Relaxed point defects in Hg3BeTe4 (P-43m)

Each is one defect in a periodic cell, named by the atoms that it adds and removes. Nearby atoms may have rearranged, and its site needn't be the most stable one. Unless it was free, the lattice is the bulk crystal's, which may come from another functional.

One interstitial Pd atom (Be8Hg24PdTe32), relaxed in r2SCAN+rVV10 with the lattice free:
65
Lattice="12.5697 0.0247 0.0247 0.0248 12.6277 -0.0135 12.6194 12.6389 12.639" pbc="T T T"
Hg 9.451 3.083 0.046
Be 6.285 6.344 0.013
Hg 3.147 9.396 0.025
Pd 4.069 0.773 0.77
Te 7.66 1.432 1.43
Te 13.929 1.447 1.444
Te 4.866 4.866 1.383
Te 11.158 4.854 1.436
Te 13.949 7.742 1.44
Te 11.146 11.175 1.382
Te 7.684 7.786 1.469
Te 4.968 10.975 1.463
Hg 3.156 6.294 3.067
Hg 9.415 6.284 3.107
Hg 9.476 12.676 3.067
Hg 6.248 3.164 3.161
Hg 12.639 3.235 3.232
Hg 12.518 9.482 3.16
Hg 15.717 12.514 3.195
Hg 6.449 9.442 3.429
Te 4.891 14.013 4.85
Te 11.183 14.066 4.837
Te 7.715 4.87 4.867
Te 14.067 4.928 4.925
Te 11.133 7.717 4.864
Te 17.406 7.721 4.904
Te 13.993 11.166 4.884
Te 7.845 11.273 4.944
Be 6.287 6.299 6.297
Be 12.574 6.325 6.322
Hg 15.707 9.443 6.346
Be 12.569 12.631 6.296
Hg 9.44 15.738 6.268
Hg 15.75 15.722 6.303
Hg 9.482 9.427 6.367
Be 18.88 12.668 6.352
Te 17.445 11.186 7.721
Te 13.974 14.071 7.726
Te 11.158 17.494 7.7
Te 17.431 17.534 7.705
Te 13.951 7.784 7.782
Te 20.262 7.772 7.769
Te 11.179 11.191 7.76
Te 20.278 14.124 7.795
Hg 15.742 12.68 9.404
Hg 9.507 18.998 9.41
Hg 15.732 18.977 9.427
Hg 18.851 9.514 9.511
Hg 21.973 12.63 9.47
Hg 12.543 15.79 9.466
Hg 19.043 16.085 9.45
Hg 12.637 9.574 9.572
Te 17.562 14.118 10.983
Te 14.018 17.514 11.15
Te 14.13 11.239 11.236
Te 20.279 11.221 11.219
Te 11.17 14.013 11.158
Te 11.204 20.391 11.175
Te 17.47 20.351 11.169
Te 20.44 17.599 11.282
Hg 15.742 15.826 12.498
Be 12.615 12.62 12.617
Be 18.785 12.651 12.648
Be 25.164 18.951 12.64
Hg 21.998 22.1 12.614
